Relaxed structures from a DFT study of an adlayer of Cp on Al/Sc-terminated Al3Sc(111)

They can include metastable forms and reference structures, such as a clean host or a free molecule. Learned potentials proposed many of the starting structures, and made any amorphous part.

A slab (Al84C30H30Sc28), relaxed in rev-vdW-DF2 with the first 56 atoms held:
172
Lattice="15.3199 0 0 -7.66 13.2674 0 0 0 25" pbc="T T F"
Sc 0 0 6
Al 7.66 0 6
Al 2.736 0.948 6
Al 10.396 0.948 6
Sc 5.471 1.895 6
Al 13.131 1.895 6
Al 0.547 2.843 6
Al 8.207 2.843 6
Al 3.283 3.791 6
Sc 10.943 3.791 6
Al -1.641 4.738 6
Al 6.019 4.738 6
Sc 1.094 5.686 6
Al 8.754 5.686 6
Al -3.83 6.634 6
Al 3.83 6.634 6
Al -1.094 7.581 6
Sc 6.566 7.581 6
Al 1.641 8.529 6
Al 9.301 8.529 6
Sc -3.283 9.477 6
Al 4.377 9.477 6
Al -0.547 10.424 6
Al 7.113 10.424 6
Al -5.471 11.372 6
Sc 2.189 11.372 6
Al -2.736 12.32 6
Al 4.924 12.32 6
Al 6.019 0.316 8.364
Al 13.678 0.316 8.364
Al 1.094 1.264 8.364
Sc 8.754 1.264 8.364
Al 3.83 2.211 8.364
Al 11.49 2.211 8.364
Sc -1.094 3.159 8.364
Al 6.566 3.159 8.364
Al 1.641 4.107 8.364
Al 9.301 4.107 8.364
Sc 4.377 5.054 8.364
Al 12.037 5.054 8.364
Al -0.547 6.002 8.364
Al 7.113 6.002 8.364
Al 2.189 6.95 8.364
Sc 9.848 6.95 8.364
Al -2.736 7.897 8.364
Al 4.924 7.897 8.364
Sc 0 8.845 8.364
Al 7.66 8.845 8.364
Al -4.924 9.793 8.364
Al 2.736 9.793 8.364
Al -2.189 10.74 8.364
Sc 5.471 10.74 8.364
Al 0.547 11.688 8.364
Al 8.207 11.688 8.364
Sc -4.377 12.636 8.364
Al 3.283 12.636 8.364
Sc 12.03 0.634 10.672
Sc 2.204 2.551 10.686
Sc 7.663 4.421 10.722
Sc -2.184 6.289 10.721
Sc 3.294 8.237 10.733
Sc 8.761 10.1 10.703
Sc -1.118 12.004 10.713
Al 4.361 0.667 10.826
Al -0.532 1.551 10.769
Al 7.108 1.576 10.816
Al 9.877 2.535 10.787
Al 12.587 3.445 10.818
Al 4.95 3.458 10.791
Al 0.038 4.41 10.8
Al 2.738 5.388 10.819
Al 10.399 5.359 10.812
Al 5.45 6.3 10.752
Al 0.543 7.24 10.795
Al 8.252 7.255 10.752
Al -4.364 8.234 10.797
Al -1.663 9.154 10.809
Al 6.027 9.224 10.761
Al 1.099 10.115 10.815
Al -3.859 11.063 10.845
Al 1.655 12.921 10.789
Al -6.037 12.982 10.806
Al 3.845 11.08 10.854
Al 6.594 12.024 10.854
Al 8.307 2.79 13.027
Al 3.376 3.812 13.025
Al -1.554 4.626 13.022
Al 11.424 6.686 13.048
Sc 6.581 7.602 13.045
Al 1.549 8.488 13.034
Al 7.736 0.002 13.059
Al 10.366 0.913 13.056
Al 13.256 1.788 13.088
Al 0.504 2.689 13.091
Al 5.994 4.837 13.136
Al -1.084 7.606 13.112
Al 9.251 8.472 13.11
Al 4.512 9.496 13.136
Al -0.558 10.36 13.062
Al -5.606 11.524 13.097
Al -2.833 12.395 13.072
Al 2.665 0.941 13.197
Al 8.738 5.743 13.168
Al 3.911 6.644 13.152
Al 5.037 12.348 13.157
Al 7.131 10.462 13.292
Sc 5.55 1.926 13.628
Sc 10.992 3.805 13.555
Sc 1.128 5.64 13.598
Sc -3.337 9.527 13.595
Sc 2.201 11.301 13.619
Sc 15.298 0.001 14.369
H 7.887 1.084 15.746
C 6.622 2.929 15.713
H 2.732 3.745 15.711
H 7.352 3.737 15.693
H -1.872 3.845 15.686
C 12.365 3.851 15.672
C 2.029 4.572 15.707
C 11.542 5.006 15.725
H 3.017 8.905 15.698
C -4.711 9.868 15.693
C 2.635 9.924 15.713
H -5.783 10.056 15.681
C -3.685 10.852 15.719
H -3.843 11.927 15.711
C 6.899 1.536 15.754
H 11.869 1.676 15.808
C 11.527 2.707 15.753
H 0.096 3.483 15.785
C 0.62 4.432 15.759
H -3.417 6.028 15.779
C 2.338 5.958 15.817
C -4.097 8.596 15.84
H 0.413 9.653 15.792
C 1.272 10.318 15.777
C 3.433 11.094 15.824
C 5.671 0.847 15.913
C 5.221 3.098 15.862
C 10.187 3.16 15.875
C 10.193 4.577 15.852
C 0.051 5.727 15.883
H 3.335 6.384 15.909
C 1.115 6.665 15.927
H 10.682 7.66 15.938
C -2.696 8.791 15.942
C -2.441 10.187 15.867
H 4.517 11.101 15.873
C 1.227 11.727 15.916
C 2.564 12.209 15.946
C 4.631 1.813 15.978
H 9.321 2.53 16.042
H 4.725 4.059 15.953
H 9.329 5.225 15.993
H -1.003 5.952 16.021
H -1.475 10.669 15.992
H 1.01 7.73 16.102
H -1.949 8.02 16.119
H 0.327 12.316 16.066
H -2.099 13.043 16.052
H 2.862 13.242 16.108
H 3.579 1.597 16.151
C 14.659 1.066 16.545
C 7.408 12.075 16.541
H 5.315 12.875 16.541
C 6.385 13.057 16.522
C 0.743 0.878 16.579
H 1.487 1.668 16.645
H 14.133 2.014 16.598
H 7.261 10.997 16.555
H -5.687 12.281 16.644
C -6.663 12.751 16.577

A slab (Al84C30H30Sc28), relaxed in rev-vdW-DF2 with the first 56 atoms held:
172
Lattice="15.3199 0 0 -7.66 13.2674 0 0 0 25" pbc="T T F"
Sc 0 0 6
Al 7.66 0 6
Al 2.736 0.948 6
Al 10.396 0.948 6
Sc 5.471 1.895 6
Al 13.131 1.895 6
Al 0.547 2.843 6
Al 8.207 2.843 6
Al 3.283 3.791 6
Sc 10.943 3.791 6
Al -1.641 4.738 6
Al 6.019 4.738 6
Sc 1.094 5.686 6
Al 8.754 5.686 6
Al -3.83 6.634 6
Al 3.83 6.634 6
Al -1.094 7.581 6
Sc 6.566 7.581 6
Al 1.641 8.529 6
Al 9.301 8.529 6
Sc -3.283 9.477 6
Al 4.377 9.477 6
Al -0.547 10.424 6
Al 7.113 10.424 6
Al -5.471 11.372 6
Sc 2.189 11.372 6
Al -2.736 12.32 6
Al 4.924 12.32 6
Al 6.019 0.316 8.364
Al 13.678 0.316 8.364
Al 1.094 1.264 8.364
Sc 8.754 1.264 8.364
Al 3.83 2.211 8.364
Al 11.49 2.211 8.364
Sc -1.094 3.159 8.364
Al 6.566 3.159 8.364
Al 1.641 4.107 8.364
Al 9.301 4.107 8.364
Sc 4.377 5.054 8.364
Al 12.037 5.054 8.364
Al -0.547 6.002 8.364
Al 7.113 6.002 8.364
Al 2.189 6.95 8.364
Sc 9.848 6.95 8.364
Al -2.736 7.897 8.364
Al 4.924 7.897 8.364
Sc 0 8.845 8.364
Al 7.66 8.845 8.364
Al -4.924 9.793 8.364
Al 2.736 9.793 8.364
Al -2.189 10.74 8.364
Sc 5.471 10.74 8.364
Al 0.547 11.688 8.364
Al 8.207 11.688 8.364
Sc -4.377 12.636 8.364
Al 3.283 12.636 8.364
Al 4.352 0.62 10.739
Sc 12.04 0.622 10.697
Sc 2.178 2.529 10.716
Sc 7.65 4.429 10.724
Sc -2.177 6.328 10.698
Sc 3.281 8.22 10.7
Sc 8.765 10.103 10.698
Sc -1.094 12.026 10.713
Al -0.558 1.578 10.827
Al 7.175 1.581 10.769
Al 9.862 2.557 10.818
Al 4.893 3.523 10.758
Al 12.555 3.474 10.798
Al -0.002 4.438 10.809
Al 2.711 5.369 10.812
Al 10.413 5.363 10.82
Al 5.471 6.328 10.829
Al 0.554 7.26 10.805
Al 8.201 7.268 10.813
Al -4.364 8.218 10.827
Al 6.036 9.145 10.799
Al -1.656 9.192 10.785
Al 1.105 10.14 10.797
Al -3.819 11.051 10.806
Al 3.821 11.063 10.801
Al 6.594 12.01 10.796
Al -6.036 12.966 10.794
Al 1.648 12.959 10.836
Sc 5.468 1.912 13.041
Al -1.1 7.696 13.023
Al 4.44 9.512 13.039
Al -5.447 11.446 13.029
Al 5.001 12.276 13.025
Al 2.814 0.945 13.13
Al 10.353 1.027 13.085
Al 13.101 1.957 13.117
Al 0.469 2.892 13.057
Al -1.71 4.673 13.064
Al 5.938 4.68 13.134
Al 8.814 5.742 13.062
Al 3.793 6.572 13.072
Al 11.462 6.667 13.123
Al 9.321 8.488 13.092
Al 1.589 8.572 13.052
Al -0.489 10.411 13.066
Al 7.078 10.428 13.087
Al -2.757 12.429 13.11
Al 7.649 0.074 13.193
Al 8.168 2.811 13.183
Al 3.3 3.79 13.211
Sc 0.027 0.036 13.644
Sc 1.019 5.728 13.626
Sc 6.543 7.551 13.643
Sc -3.283 9.56 13.643
Sc 2.235 11.396 13.631
Sc 10.893 3.825 13.857
H -1.388 6.574 15.639
C -0.36 6.226 15.691
C 1.32 0.278 15.823
C 0.327 1.289 15.828
C 0.061 4.877 15.813
H 7.488 5.353 15.848
H 4.859 5.769 15.796
C 7.013 6.328 15.81
C 5.613 6.553 15.788
C 0.789 7.052 15.783
H 0.776 8.136 15.802
C -2.429 10.666 15.766
H 4.583 10.661 15.756
C -3.833 10.871 15.758
C 3.562 11.026 15.764
H -1.685 11.46 15.767
H -4.319 11.84 15.754
C 3.158 12.386 15.762
H 3.83 13.239 15.756
H 2.392 0.457 15.878
C 14.376 0.656 15.889
H 0.523 2.354 15.883
H -0.606 4.021 15.86
C 1.921 6.217 15.945
C 7.656 7.589 15.917
C 5.391 7.952 15.865
H 4.423 8.437 15.945
C 6.657 8.593 15.949
C -2.193 9.273 15.916
C -4.463 9.607 15.884
C 2.404 10.222 15.881
C -6.996 12.285 15.876
C 1.74 12.419 15.894
C 6.929 12.525 15.928
H 8.783 0.042 15.992
H 13.413 1.145 15.978
H 8.486 3.481 15.998
C 9.555 3.684 15.993
C 1.473 4.868 15.96
C 10.179 4.96 15.993
H 9.68 5.922 15.988
H 8.723 7.749 16.031
C -3.449 8.619 15.985
H -1.222 8.804 16.039
H 2.401 9.143 15.99
H 9.789 9.438 15.976
C 1.278 11.081 15.964
H -6.519 11.315 15.968
C 10.573 2.701 16.099
H 2.101 3.996 16.13
C 11.578 4.761 16.096
H 2.939 6.552 16.115
H 6.832 9.656 16.089
H 0.252 10.769 16.134
H 6.157 11.776 16.057
H 10.405 1.635 16.198
C 11.821 3.368 16.166
H -2.987 5.533 16.194
H -3.616 7.56 16.158
H 12.792 2.913 16.323

A slab (Al84C30H30Sc28), relaxed in rev-vdW-DF2 with the first 56 atoms held:
172
Lattice="15.3199 0 0 -7.66 13.2674 0 0 0 25" pbc="T T F"
Sc 0 0 6
Al 7.66 0 6
Al 2.736 0.948 6
Al 10.396 0.948 6
Sc 5.471 1.895 6
Al 13.131 1.895 6
Al 0.547 2.843 6
Al 8.207 2.843 6
Al 3.283 3.791 6
Sc 10.943 3.791 6
Al -1.641 4.738 6
Al 6.019 4.738 6
Sc 1.094 5.686 6
Al 8.754 5.686 6
Al -3.83 6.634 6
Al 3.83 6.634 6
Al -1.094 7.581 6
Sc 6.566 7.581 6
Al 1.641 8.529 6
Al 9.301 8.529 6
Sc -3.283 9.477 6
Al 4.377 9.477 6
Al -0.547 10.424 6
Al 7.113 10.424 6
Al -5.471 11.372 6
Sc 2.189 11.372 6
Al -2.736 12.32 6
Al 4.924 12.32 6
Al 6.019 0.316 8.364
Al 13.678 0.316 8.364
Al 1.094 1.264 8.364
Sc 8.754 1.264 8.364
Al 3.83 2.211 8.364
Al 11.49 2.211 8.364
Sc -1.094 3.159 8.364
Al 6.566 3.159 8.364
Al 1.641 4.107 8.364
Al 9.301 4.107 8.364
Sc 4.377 5.054 8.364
Al 12.037 5.054 8.364
Al -0.547 6.002 8.364
Al 7.113 6.002 8.364
Al 2.189 6.95 8.364
Sc 9.848 6.95 8.364
Al -2.736 7.897 8.364
Al 4.924 7.897 8.364
Sc 0 8.845 8.364
Al 7.66 8.845 8.364
Al -4.924 9.793 8.364
Al 2.736 9.793 8.364
Al -2.189 10.74 8.364
Sc 5.471 10.74 8.364
Al 0.547 11.688 8.364
Al 8.207 11.688 8.364
Sc -4.377 12.636 8.364
Al 3.283 12.636 8.364
Sc 12.049 0.639 10.703
Al 7.161 1.585 10.749
Sc 2.2 2.533 10.706
Al 4.918 3.52 10.747
Sc 7.661 4.42 10.715
Sc -2.189 6.32 10.693
Sc 3.272 8.212 10.702
Sc 8.745 10.11 10.716
Sc -1.092 12.018 10.721
Al 4.34 0.597 10.766
Al -0.529 1.575 10.802
Al 9.861 2.543 10.824
Al 12.571 3.494 10.796
Al 0.017 4.437 10.8
Al 2.726 5.375 10.813
Al 10.402 5.362 10.801
Al 5.495 6.332 10.798
Al 0.543 7.257 10.816
Al 8.191 7.265 10.795
Al -4.36 8.235 10.792
Al -1.659 9.163 10.803
Al 6.006 9.154 10.825
Al 1.097 10.131 10.811
Al -3.824 11.052 10.831
Al 3.81 11.057 10.81
Al 6.565 12.017 10.823
Al 1.654 12.948 10.823
Al -6.036 12.968 10.807
Sc 5.474 1.911 13.037
Al 13.162 1.98 13.033
Al 8.805 5.731 13.05
Al 3.903 6.595 13.034
Al 9.328 8.469 13.033
Al 7.63 0.11 13.121
Al 10.353 0.981 13.085
Al 0.504 2.871 13.057
Al 3.373 3.78 13.124
Al -1.58 4.72 13.071
Al 11.445 6.677 13.054
Al -1.075 7.617 13.112
Al 1.576 8.567 13.06
Al 4.362 9.53 13.122
Al -0.582 10.356 13.05
Al 7.033 10.454 13.073
Al -5.468 11.465 13.068
Al 4.875 12.258 13.082
Al 2.785 0.953 13.185
Al 8.179 2.814 13.184
Al 5.984 4.702 13.167
Al -2.762 12.406 13.168
Sc 1.152 5.694 13.648
Sc 15.279 0.024 13.652
Sc 10.959 3.82 13.67
Sc 6.579 7.597 13.66
Sc -3.321 9.514 13.689
Sc 2.1 11.407 13.685
C 0.709 11.969 15.736
H -0.285 12.413 15.697
C 13.966 0.367 15.783
H 12.913 0.631 15.777
C -0.269 1.278 15.839
H 3.476 4.782 15.762
C 11.67 4.899 15.84
C 2.483 5.226 15.767
C 2.165 6.611 15.777
H 2.874 7.434 15.775
C 7.862 7.546 15.839
C -4.678 9.655 15.816
H 9.559 9.696 15.808
H 0.311 9.767 15.845
C 1.023 10.586 15.829
C -3.793 10.765 15.846
C 0.933 0.533 15.938
H 9.632 0.513 15.915
H -0.359 2.356 15.874
C 11.105 2.678 15.931
H 13.242 3.313 15.925
C 9.902 3.433 15.947
C 12.193 3.581 15.873
C 1.276 4.498 15.889
C 10.253 4.804 15.896
H 7.277 5.379 15.919
H -3.059 5.811 15.863
C 6.989 6.427 15.861
C 0.759 6.73 15.921
C 5.659 6.918 15.925
H 8.945 7.52 15.876
C 5.71 8.334 15.929
C -3.901 8.473 15.924
C 7.074 8.722 15.874
H 6.246 11.409 15.914
H -4.072 11.816 15.864
C 6.835 12.321 15.861
C 1.918 12.699 15.868
H 11.189 1.604 16.049
H 1.221 3.42 15.989
C 0.205 5.428 15.984
H 9.56 5.633 15.971
H 4.773 6.308 16.044
H -4.289 7.464 16.008
H 0.219 7.664 16.031
C -2.539 8.847 16.009
H 4.869 9.012 16.037
H 7.45 9.737 15.952
C -2.471 10.265 15.958
C 2.423 10.468 16.005
C 2.979 11.775 16.032
C -7.073 12.422 15.951
H 1.934 0.94 16.06
H 8.895 3.034 16.06
H -1.583 10.869 16.089
H -6.38 11.603 16.103
H -0.841 5.19 16.158
H -1.709 8.165 16.166
H 2.955 9.539 16.181
H 4.021 12.018 16.22

A slab (Al84C35H35Sc28), relaxed in rev-vdW-DF2 with the first 56 atoms held:
182
Lattice="15.3199 0 0 -7.66 13.2674 0 0 0 25" pbc="T T F"
Sc 0 0 6
Al 7.66 0 6
Al 2.736 0.948 6
Al 10.396 0.948 6
Sc 5.471 1.895 6
Al 13.131 1.895 6
Al 0.547 2.843 6
Al 8.207 2.843 6
Al 3.283 3.791 6
Sc 10.943 3.791 6
Al -1.641 4.738 6
Al 6.019 4.738 6
Sc 1.094 5.686 6
Al 8.754 5.686 6
Al -3.83 6.634 6
Al 3.83 6.634 6
Al -1.094 7.581 6
Sc 6.566 7.581 6
Al 1.641 8.529 6
Al 9.301 8.529 6
Sc -3.283 9.477 6
Al 4.377 9.477 6
Al -0.547 10.424 6
Al 7.113 10.424 6
Al -5.471 11.372 6
Sc 2.189 11.372 6
Al -2.736 12.32 6
Al 4.924 12.32 6
Al 6.019 0.316 8.364
Al 13.678 0.316 8.364
Al 1.094 1.264 8.364
Sc 8.754 1.264 8.364
Al 3.83 2.211 8.364
Al 11.49 2.211 8.364
Sc -1.094 3.159 8.364
Al 6.566 3.159 8.364
Al 1.641 4.107 8.364
Al 9.301 4.107 8.364
Sc 4.377 5.054 8.364
Al 12.037 5.054 8.364
Al -0.547 6.002 8.364
Al 7.113 6.002 8.364
Al 2.189 6.95 8.364
Sc 9.848 6.95 8.364
Al -2.736 7.897 8.364
Al 4.924 7.897 8.364
Sc 0 8.845 8.364
Al 7.66 8.845 8.364
Al -4.924 9.793 8.364
Al 2.736 9.793 8.364
Al -2.189 10.74 8.364
Sc 5.471 10.74 8.364
Al 0.547 11.688 8.364
Al 8.207 11.688 8.364
Sc -4.377 12.636 8.364
Al 3.283 12.636 8.364
Sc 12.012 0.642 10.694
Sc 2.206 2.538 10.693
Sc 7.656 4.433 10.697
Sc -2.164 6.287 10.723
Sc 3.293 8.248 10.708
Sc 8.756 10.091 10.69
Sc -1.123 12.01 10.711
Al 4.351 0.646 10.837
Al -0.536 1.557 10.808
Al 7.078 1.585 10.788
Al 9.847 2.547 10.804
Al 12.567 3.441 10.807
Al 4.927 3.476 10.815
Al 0.02 4.391 10.841
Al 2.716 5.404 10.786
Al 10.415 5.359 10.81
Al 5.47 6.352 10.807
Al 0.554 7.255 10.788
Al 8.198 7.273 10.805
Al -4.337 8.217 10.797
Al -1.67 9.175 10.772
Al 6.04 9.184 10.827
Al 1.098 10.129 10.796
Al 3.832 11.095 10.827
Al 6.571 12.04 10.793
Al -6.047 12.945 10.812
Al 1.624 12.934 10.791
Al -3.86 11.052 10.85
Al 10.303 0.937 13.003
Al 8.168 2.792 13.048
Al 3.266 3.909 13.014
Al -1.667 4.59 13.046
Al -1.084 7.676 13.015
Al 1.581 8.548 13.037
Al 9.394 8.489 13.009
Al -0.544 10.377 13.038
Al 7.635 0.074 13.081
Al 2.577 0.87 13.131
Al 5.966 4.816 13.06
Al 8.804 5.727 13.056
Al 3.835 6.633 13.116
Al 11.46 6.623 13.115
Al 4.442 9.58 13.066
Al 7.128 10.635 13.102
Al -2.841 12.363 13.097
Al 13.261 1.803 13.162
Al 0.521 2.687 13.151
Al -5.566 11.453 13.183
Al 5.053 12.377 13.163
Sc 5.393 1.957 13.614
Sc 10.908 3.744 13.646
Sc 1.018 5.691 13.575
Sc 6.602 7.647 13.583
Sc 2.17 11.378 13.614
Sc -3.275 9.503 13.724
Sc -7.649 13.264 14.506
H 8.46 9.394 15.55
H 2.91 2.381 15.64
H -1.539 5.544 15.602
C -0.456 5.623 15.634
C 7.672 8.65 15.627
C 3.99 2.266 15.689
C 4.956 3.307 15.727
H 4.744 4.372 15.706
C 0.28 6.833 15.71
H -0.153 7.824 15.739
C 6.284 8.924 15.745
C 4.676 1.034 15.848
H 11.583 1.41 15.778
H 8.984 2.18 15.753
C 11.211 2.431 15.781
C 9.85 2.833 15.77
H 0.188 3.496 15.81
C 0.459 4.546 15.773
H 8.813 6.743 15.78
C 7.854 7.249 15.751
H 5.852 9.92 15.776
C 1.65 10.253 15.838
C 0.911 11.467 15.815
C 1.839 12.538 15.838
H 4.193 0.068 15.92
H 9.25 0.321 15.918
C 6.234 2.715 15.893
C 12.006 3.6 15.92
C 9.804 4.242 15.885
C 1.758 5.091 15.926
C 1.649 6.506 15.88
C 6.582 6.652 15.926
C 5.609 7.687 15.92
H 1.243 9.253 15.923
C -2.017 9.551 15.931
C 3.028 10.576 15.856
C -2.862 10.685 15.92
H -0.169 11.567 15.874
C 3.145 11.992 15.851
H 4.068 12.56 15.909
C 6.06 1.307 15.972
H 7.166 3.256 16.024
H 13.085 3.613 16.035
C 11.138 4.72 15.981
H 8.896 4.828 15.982
H 2.457 7.216 16.039
C -2.832 8.392 15.963
C -4.186 8.813 15.986
H -0.937 9.578 16.003
H 3.838 9.862 15.959
C -4.208 10.231 15.955
H -5.09 10.859 16.014
H -2.52 11.713 15.978
H 2.665 4.533 16.127
H 6.395 5.6 16.115
H -2.478 7.372 16.059
H 4.545 7.557 16.098
H 10.274 8.163 16.091
H 6.842 0.576 16.165
H 11.428 5.753 16.153
C 14.505 0.813 16.717
C 0.581 1.065 16.698
C 7.939 12.062 16.696
C 6.662 12.673 16.717
H -5.328 12.953 16.712
C -6.405 13.088 16.68
H 13.718 1.56 16.778
H 1.062 2.036 16.767
H 8.124 10.994 16.755
H 5.718 12.143 16.796

A slab (Al84C35H35Sc28), relaxed in rev-vdW-DF2 with the first 56 atoms held:
182
Lattice="15.3199 0 0 -7.66 13.2674 0 0 0 25" pbc="T T F"
Sc 0 0 6
Al 7.66 0 6
Al 2.736 0.948 6
Al 10.396 0.948 6
Sc 5.471 1.895 6
Al 13.131 1.895 6
Al 0.547 2.843 6
Al 8.207 2.843 6
Al 3.283 3.791 6
Sc 10.943 3.791 6
Al -1.641 4.738 6
Al 6.019 4.738 6
Sc 1.094 5.686 6
Al 8.754 5.686 6
Al -3.83 6.634 6
Al 3.83 6.634 6
Al -1.094 7.581 6
Sc 6.566 7.581 6
Al 1.641 8.529 6
Al 9.301 8.529 6
Sc -3.283 9.477 6
Al 4.377 9.477 6
Al -0.547 10.424 6
Al 7.113 10.424 6
Al -5.471 11.372 6
Sc 2.189 11.372 6
Al -2.736 12.32 6
Al 4.924 12.32 6
Al 6.019 0.316 8.364
Al 13.678 0.316 8.364
Al 1.094 1.264 8.364
Sc 8.754 1.264 8.364
Al 3.83 2.211 8.364
Al 11.49 2.211 8.364
Sc -1.094 3.159 8.364
Al 6.566 3.159 8.364
Al 1.641 4.107 8.364
Al 9.301 4.107 8.364
Sc 4.377 5.054 8.364
Al 12.037 5.054 8.364
Al -0.547 6.002 8.364
Al 7.113 6.002 8.364
Al 2.189 6.95 8.364
Sc 9.848 6.95 8.364
Al -2.736 7.897 8.364
Al 4.924 7.897 8.364
Sc 0 8.845 8.364
Al 7.66 8.845 8.364
Al -4.924 9.793 8.364
Al 2.736 9.793 8.364
Al -2.189 10.74 8.364
Sc 5.471 10.74 8.364
Al 0.547 11.688 8.364
Al 8.207 11.688 8.364
Sc -4.377 12.636 8.364
Al 3.283 12.636 8.364
Sc 12.013 0.642 10.69
Sc 2.216 2.521 10.7
Sc 7.668 4.453 10.719
Sc -2.158 6.274 10.702
Sc 3.272 8.254 10.731
Sc 8.751 10.096 10.67
Sc -1.11 12.02 10.684
Al -0.527 1.548 10.801
Al 7.074 1.593 10.781
Al 9.847 2.553 10.804
Al 12.563 3.441 10.797
Al 4.929 3.472 10.81
Al 0.029 4.392 10.834
Al 2.717 5.405 10.788
Al 10.44 5.375 10.815
Al 5.47 6.356 10.808
Al 0.526 7.253 10.803
Al 8.226 7.297 10.83
Al -4.325 8.217 10.783
Al -1.673 9.176 10.763
Al 6.045 9.181 10.818
Al 1.065 10.134 10.818
Al 3.833 11.092 10.824
Al 6.574 12.04 10.788
Al -6.043 12.919 10.84
Al 1.629 12.926 10.779
Al 4.355 0.605 10.882
Al -3.852 11.032 10.87
Al 7.642 0.067 13.034
Al 10.307 0.927 12.995
Al 8.174 2.793 13.048
Al 3.276 3.906 13.015
Al -1.66 4.592 13.015
Al 1.508 8.548 13.032
Al 2.597 0.835 13.134
Al 13.268 1.802 13.137
Al 0.532 2.683 13.139
Al 5.955 4.806 13.058
Al 8.862 5.768 13.052
Al 3.835 6.634 13.116
Al -1.221 7.727 13.071
Al 9.527 8.607 13.051
Al 4.471 9.579 13.063
Al -0.71 10.387 13.103
Al 7.156 10.631 13.075
Al -3.799 6.732 13.175
Al -2.802 12.214 13.179
Al 5.053 12.371 13.152
Al -5.474 11.356 13.306
Sc 1.013 5.699 13.539
Sc 6.629 7.641 13.537
Sc 2.159 11.358 13.549
Sc 5.405 1.936 13.578
Sc 10.916 3.746 13.606
Sc -3.266 9.492 14.422
Sc -7.638 13.257 14.452
H -1.554 5.579 15.541
H 8.498 9.369 15.51
H 2.938 2.276 15.64
C -0.469 5.637 15.581
C 7.718 8.614 15.581
H 11.622 1.394 15.726
C 4.019 2.168 15.672
H 9.025 2.158 15.747
C 11.25 2.415 15.73
C 9.888 2.815 15.743
C 4.973 3.219 15.734
C 0.434 4.549 15.73
H 8.909 6.739 15.663
C 0.278 6.839 15.669
C 7.933 7.213 15.658
H -0.159 7.832 15.69
C 6.327 8.852 15.742
C 1.634 10.187 15.736
C 0.881 11.393 15.73
C 4.721 0.938 15.785
H 0.155 3.501 15.774
H 4.75 4.283 15.754
C 6.677 6.583 15.849
H 1.233 9.184 15.812
H 5.871 9.836 15.812
C 3.01 10.524 15.783
H -0.203 11.471 15.769
C 3.11 11.941 15.811
C 1.798 12.473 15.792
H -3.397 13.223 15.815
H 9.201 0.253 15.891
C 6.103 1.225 15.906
C 6.26 2.638 15.87
C 12.044 3.586 15.862
C 9.841 4.224 15.864
C 11.176 4.705 15.939
C 1.736 5.081 15.894
C 1.643 6.498 15.851
C 5.684 7.597 15.898
H 3.826 9.816 15.89
H 4.024 12.518 15.898
H 7.186 3.186 16.016
H 13.125 3.601 15.964
H 8.936 4.809 15.986
H 6.515 5.522 16.016
H 2.459 7.196 16.02
H 6.892 0.497 16.07
H 2.637 4.512 16.097
H 11.468 5.739 16.096
H 4.626 7.437 16.095
C 0.605 1.058 16.641
H -2.411 7.293 16.613
H 10.307 8.026 16.64
C -2.794 8.308 16.584
C -4.158 8.694 16.603
C -2.006 9.485 16.598
C -4.212 10.112 16.631
C -2.88 10.6 16.628
C 7.921 12.06 16.63
H -5.328 12.914 16.622
C -6.403 13.068 16.613
C 14.525 0.831 16.666
H 13.753 1.591 16.737
H 1.1 2.021 16.708
H -0.923 9.532 16.652
H -5.112 10.714 16.683
H 8.083 10.989 16.671
H -2.571 11.638 16.703
H 5.703 12.182 16.743
C 6.657 12.694 16.662
